Relaxed structures from a DFT study of these cases:
- atomic N on the Ni/Si-terminated NiSi(111) surface; axes b < a < c, 1.3 N atoms/nm²
- subsurface interstitial N under the Ni/Si-terminated NiSi(111) surface; axes b < a < c, 1.3 N atoms/nm²
- inward diffusion of N at the Ni/Si-terminated NiSi(111) surface; axes b < a < c, 1.3 N atoms/nm²
- outward diffusion of N at the Ni/Si-terminated NiSi(111) surface; axes b < a < c, 1.3 N atoms/nm²
- the transition state for diffusion of N into the Ni/Si-terminated NiSi(111) surface; axes b < a < c, 1.3 N atoms/nm²

They can include metastable forms, forms that only their symmetry keeps from distorting, and reference structures, such as a clean host or a free molecule. Many lattices were held, and may come from another functional. Learned potentials proposed many of the starting structures, and made any amorphous part.

A slab (1 N, 36 Ni and 40 Si atoms), relaxed in rev-vdW-DF2 with the first 26 atoms held:
77
Lattice="10.154 0 0 -0.47 7.5943 0 0 0 24.3" pbc="T T F"
Si 8.977 0.833 5.5
Si 3.665 4.63 5.5
Ni 1.128 0.699 5.714
Ni 5.97 4.496 5.714
Si 5.958 2.223 5.849
Si 0.646 6.02 5.849
Si 3.379 1.497 5.925
Si 8.221 5.294 5.925
Ni 8.209 3.022 6.06
Ni 2.897 6.819 6.06
Si 0.36 2.887 6.274
Si 5.202 6.684 6.274
Ni 7.278 0.711 7.01
Ni 1.966 4.508 7.01
Ni 4.285 3.147 7.279
Ni 9.127 6.944 7.279
Si 1.049 0.97 8.015
Si 5.891 4.768 8.015
Ni 3.354 0.836 8.229
Ni 8.196 4.633 8.229
Si 5.605 1.635 8.44
Si 8.184 2.361 8.365
Si 0.293 5.432 8.44
Si 2.872 6.158 8.365
Ni 0.281 3.159 8.575
Ni 5.123 6.956 8.575
Si 2.578 3.024 8.77
Si 7.428 6.813 8.777
Ni 9.496 0.854 9.536
Ni 4.191 4.652 9.544
Ni 6.494 3.296 9.791
Ni 1.168 7.088 9.785
Si 3.235 1.137 10.513
Si 8.081 4.911 10.55
Ni 5.559 1.017 10.734
Ni 0.237 4.784 10.769
Si 2.49 5.578 10.916
Si 5.039 6.343 10.878
Si 7.831 1.793 10.965
Si 0.197 2.498 10.952
Ni 2.445 3.299 11.082
Ni 7.298 7.103 11.086
Si 4.771 3.184 11.296
Si 9.624 7.008 11.313
Ni 1.565 1.008 12.005
Ni 6.335 4.831 12.015
Ni 8.694 3.452 12.324
Ni 3.356 7.252 12.266
Si 5.386 1.302 13.034
Si 0.056 5.101 13.075
Ni 7.683 1.17 13.22
Ni 2.358 4.944 13.171
Si 2.258 2.681 13.413
Si 4.628 5.738 13.439
Si 7.241 6.489 13.415
Ni 4.615 3.483 13.571
Ni 9.474 7.274 13.556
Si 6.942 3.371 13.759
Si 1.609 7.157 13.77
Ni 3.66 1.217 14.491
Si 9.651 1.724 14.457
Ni 8.524 4.948 14.593
Ni 5.467 7.425 14.782
Ni 0.665 3.652 14.872
Si 2.308 5.191 15.497
Si 7.038 1.56 15.642
Ni 4.578 5.254 15.713
Si 4.344 3.021 15.948
Ni 6.546 3.742 15.939
Si 2.006 2.079 16.014
Si 6.89 6.013 15.987
Ni 8.879 7.244 16.026
Ni 1.386 7.381 15.987
N 8.782 1.613 16.093
Si 3.64 7.267 16.229
Si -0.011 5.453 16.374
Si 8.775 3.414 16.532

A slab (1 N, 36 Ni and 40 Si atoms), relaxed in rev-vdW-DF2 with the first 26 atoms held:
77
Lattice="10.154 0 0 -0.47 7.5943 0 0 0 24.3" pbc="T T F"
Si 8.977 0.833 5.5
Si 3.665 4.63 5.5
Ni 1.128 0.699 5.714
Ni 5.97 4.496 5.714
Si 5.958 2.223 5.849
Si 0.646 6.02 5.849
Si 3.379 1.497 5.925
Si 8.221 5.294 5.925
Ni 8.209 3.022 6.06
Ni 2.897 6.819 6.06
Si 0.36 2.887 6.274
Si 5.202 6.684 6.274
Ni 7.278 0.711 7.01
Ni 1.966 4.508 7.01
Ni 4.285 3.147 7.279
Ni 9.127 6.944 7.279
Si 1.049 0.97 8.015
Si 5.891 4.768 8.015
Ni 3.354 0.836 8.229
Ni 8.196 4.633 8.229
Si 5.605 1.635 8.44
Si 8.184 2.361 8.365
Si 0.293 5.432 8.44
Si 2.872 6.158 8.365
Ni 0.281 3.159 8.575
Ni 5.123 6.956 8.575
Si 2.586 3.02 8.774
Si 7.428 6.819 8.781
Ni 9.503 0.852 9.555
Ni 4.196 4.645 9.55
Ni 6.495 3.293 9.798
Ni 1.176 7.095 9.813
Si 3.238 1.139 10.523
Si 8.083 4.926 10.532
Ni 5.568 1.002 10.746
Ni 0.245 4.797 10.727
Si 0.221 2.52 10.898
Si 2.509 5.574 10.92
Si 5.065 6.325 10.879
Si 7.813 1.773 10.966
Ni 2.471 3.298 11.092
Ni 7.313 7.091 11.106
Si 4.79 3.166 11.315
Si 9.627 6.994 11.348
Ni 6.365 4.806 12.032
Ni 1.534 1.031 12.065
Ni 8.714 3.439 12.3
Ni 3.387 7.257 12.251
Si 0.139 5.088 13.009
Si 5.47 1.259 13.076
Ni 2.437 4.937 13.183
Ni 7.785 1.123 13.27
Si 2.412 2.685 13.439
Si 7.27 6.451 13.425
Si 4.669 5.751 13.489
Si 10.009 1.952 13.554
Ni 4.679 3.475 13.6
Ni 9.553 7.245 13.685
Si 6.987 3.298 13.779
Si 1.713 7.117 13.77
Ni 3.758 1.181 14.544
Ni 8.573 4.912 14.493
Ni 0.791 3.69 14.907
Ni 5.582 7.388 14.86
Si 2.404 5.245 15.523
Si 7.471 1.419 15.62
Ni 4.685 5.192 15.745
Ni 9.903 1.365 15.796
Ni 1.445 7.42 15.936
Si 2.089 2.092 16.031
Si 4.494 2.931 15.977
Ni 6.707 3.617 15.975
Si 6.977 5.92 16.016
Si 9.414 6.528 16.069
N 9.846 4.773 16.172
Si 3.716 7.248 16.316
Si 8.921 3.323 16.481

A slab (1 N, 36 Ni and 40 Si atoms), relaxed in rev-vdW-DF2 with the first 26 atoms held:
77
Lattice="10.154 0 0 -0.47 7.5943 0 0 0 24.3" pbc="T T F"
Si 8.977 0.833 5.5
Si 3.665 4.63 5.5
Ni 1.128 0.699 5.714
Ni 5.97 4.496 5.714
Si 5.958 2.223 5.849
Si 0.646 6.02 5.849
Si 3.379 1.497 5.925
Si 8.221 5.294 5.925
Ni 8.209 3.022 6.06
Ni 2.897 6.819 6.06
Si 0.36 2.887 6.274
Si 5.202 6.684 6.274
Ni 7.278 0.711 7.01
Ni 1.966 4.508 7.01
Ni 4.285 3.147 7.279
Ni 9.127 6.944 7.279
Si 1.049 0.97 8.015
Si 5.891 4.768 8.015
Ni 3.354 0.836 8.229
Ni 8.196 4.633 8.229
Si 5.605 1.635 8.44
Si 8.184 2.361 8.365
Si 0.293 5.432 8.44
Si 2.872 6.158 8.365
Ni 0.281 3.159 8.575
Ni 5.123 6.956 8.575
Si 2.585 3.023 8.775
Si 7.427 6.819 8.783
Ni 9.498 0.852 9.549
Ni 4.195 4.647 9.545
Ni 6.507 3.293 9.813
Ni 1.179 7.088 9.799
Si 3.249 1.138 10.511
Si 8.088 4.935 10.531
Ni 5.571 1.004 10.745
Ni 0.256 4.804 10.772
Si 0.219 2.53 10.876
Si 2.511 5.58 10.937
Si 5.069 6.326 10.883
Si 7.811 1.766 10.98
Ni 2.479 3.301 11.096
Ni 7.319 7.096 11.117
Si 4.793 3.171 11.303
Si 9.636 6.981 11.328
Ni 1.55 1.014 12.021
Ni 6.37 4.818 12.05
Ni 8.665 3.455 12.286
Ni 3.394 7.267 12.261
Si 5.466 1.278 13.075
Si 0.118 5.077 13.09
Ni 2.42 4.932 13.207
Ni 7.779 1.15 13.315
Si 10.029 1.957 13.403
Si 2.405 2.658 13.44
Si 4.661 5.755 13.493
Si 7.26 6.452 13.45
Ni 4.631 3.476 13.573
Ni 9.522 7.272 13.626
Si 6.954 3.34 13.826
Si 1.705 7.132 13.775
Ni 3.774 1.194 14.561
Ni 8.595 4.929 14.587
Ni 0.775 3.602 14.837
Ni 5.58 7.405 14.854
Ni 9.845 1.309 15.602
Si 2.317 5.246 15.556
Si 7.47 1.443 15.674
Ni 4.656 5.186 15.741
Si 4.532 2.934 15.943
Si 9.379 6.66 15.956
Ni 1.427 7.433 15.968
Ni 6.732 3.639 16.061
Si 6.939 5.941 16.053
Si 1.976 2.107 16.336
Si 3.701 7.231 16.269
Si 8.979 3.458 16.381
N 0.395 2.815 16.727
